Relaxed structures: Fm-3m Pd(100) on Fm-3m Cu(110)

6 cells of Pd(100) on 5 of Cu(110), with [01-3] along [1-11]; the film is strained by +2.4% and −3.5% in the plane and +1.2% along its normal. The learned potential PET-MAD placed the film on the substrate, for up to three pairs of terminations. DFT then relaxed up to 6 Å on each side of the interface, with the rest of the substrate held and the rest of the film rigid, and the same atoms of each slab alone.

The interface (Cu50Pd36), relaxed in r2SCAN+rVV10:
86
Lattice="-5.0479 3.5694 0 -2.5239 -7.1388 0 0 0 35.84" pbc="T T F"
Cu -3.782 -5.356 6.509
Cu -6.306 -1.787 6.509
Cu -3.782 -1.787 6.509
Cu -1.258 -1.787 6.509
Cu -3.782 1.783 6.509
Cu -7.568 -3.571 7.644
Cu -5.044 -3.571 7.644
Cu -2.52 -3.571 7.644
Cu -5.044 -0.002 7.644
Cu -2.52 -0.002 7.644
Cu -3.781 -5.354 8.941
Cu -6.305 -1.784 8.941
Cu -3.781 -1.784 8.941
Cu -1.257 -1.784 8.941
Cu -3.781 1.785 8.941
Cu -5.047 -3.57 10.177
Cu -2.523 -3.57 10.177
Cu -5.046 0 10.177
Cu -2.523 0 10.177
Cu -5.046 3.569 10.177
Cu -3.786 -5.354 11.415
Cu -6.31 -1.785 11.415
Cu -3.786 -1.785 11.415
Cu -1.262 -1.785 11.415
Cu -3.786 1.785 11.415
Cu -5.047 -3.577 12.678
Cu -2.525 -3.573 12.663
Cu -5.05 -0.002 12.677
Cu -2.529 0 12.671
Cu -0.003 0 12.674
Cu -3.792 -5.365 13.933
Cu -6.306 -1.799 13.93
Cu -3.79 -1.788 13.931
Cu -1.265 -1.783 13.927
Cu -3.797 1.785 13.938
Cu -2.528 -3.588 15.131
Cu -5.044 -3.584 15.19
Cu -5.057 -0.009 15.186
Cu -2.539 0.005 15.172
Cu -0.008 0 15.186
Cu -1.27 -1.776 16.429
Cu -3.812 -5.372 16.49
Cu -6.31 -1.83 16.457
Cu -3.788 -1.8 16.462
Cu -3.796 1.799 16.473
Cu -2.474 -3.625 17.52
Cu -2.578 -0.025 17.637
Cu -5.036 -3.516 17.685
Cu -5.067 -0.011 17.656
Cu -0.048 -0.014 17.688
Pd -1.356 -1.941 19.086
Pd -3.723 1.952 19.119
Pd -6.427 -1.845 19.199
Pd -3.535 -3.561 19.659
Pd -3.908 -0.84 19.664
Pd -1.405 0.726 19.692
Pd -7.182 -3.78 21.436
Pd -6.011 -0.136 21.383
Pd -4.825 -2.521 21.631
Pd -2.151 -1.363 21.593
Pd -3.441 1.006 21.607
Pd -3.403 -4.968 21.771
Pd -4.096 -0.766 23.547
Pd -5.346 1.588 23.512
Pd -5.378 -4.351 23.561
Pd -2.806 -3.126 23.555
Pd -6.59 -1.954 23.573
Pd -1.551 0.382 23.58
Pd -3.454 -4.942 25.514
Pd -7.24 -3.752 25.514
Pd -4.716 -2.563 25.514
Pd -2.192 -1.373 25.514
Pd -5.978 -0.183 25.514
Pd -3.454 1.007 25.514
Pd -5.351 -4.352 27.469
Pd -2.827 -3.162 27.469
Pd -6.613 -1.972 27.469
Pd -4.089 -0.782 27.469
Pd -1.565 0.408 27.469
Pd -5.351 1.597 27.469
Pd -3.459 -4.946 29.414
Pd -7.245 -3.756 29.414
Pd -4.721 -2.566 29.414
Pd -2.197 -1.376 29.414
Pd -5.983 -0.187 29.414
Pd -3.459 1.003 29.414

The strained slab of Fm-3m Pd(100) alone (Pd36), relaxed in r2SCAN+rVV10:
36
Lattice="-5.0479 3.5694 0 -2.5239 -7.1388 0 0 0 23.04" pbc="T T F"
Pd -5.367 -4.378 6.647
Pd -2.841 -3.187 6.648
Pd -6.63 -1.998 6.649
Pd -4.105 -0.809 6.647
Pd -1.58 0.381 6.647
Pd -5.366 1.571 6.65
Pd -3.475 -4.973 8.589
Pd -7.259 -3.783 8.59
Pd -4.736 -2.593 8.59
Pd -2.212 -1.404 8.589
Pd -5.998 -0.214 8.589
Pd -3.474 0.975 8.589
Pd -5.368 -4.378 10.543
Pd -2.844 -3.188 10.542
Pd -6.63 -1.998 10.543
Pd -4.106 -0.809 10.543
Pd -1.582 0.381 10.542
Pd -5.368 1.571 10.542
Pd -3.475 -4.973 12.493
Pd -7.261 -3.784 12.493
Pd -4.737 -2.594 12.493
Pd -2.213 -1.404 12.493
Pd -5.999 -0.214 12.493
Pd -3.475 0.975 12.493
Pd -5.372 -4.383 14.448
Pd -2.848 -3.193 14.448
Pd -6.634 -2.003 14.448
Pd -4.11 -0.813 14.448
Pd -1.586 0.376 14.448
Pd -5.372 1.566 14.448
Pd -3.48 -4.977 16.393
Pd -4.742 -2.597 16.393
Pd -2.218 -1.408 16.393
Pd -6.004 -0.218 16.393
Pd -3.48 0.972 16.393
Pd -4.742 3.352 16.393
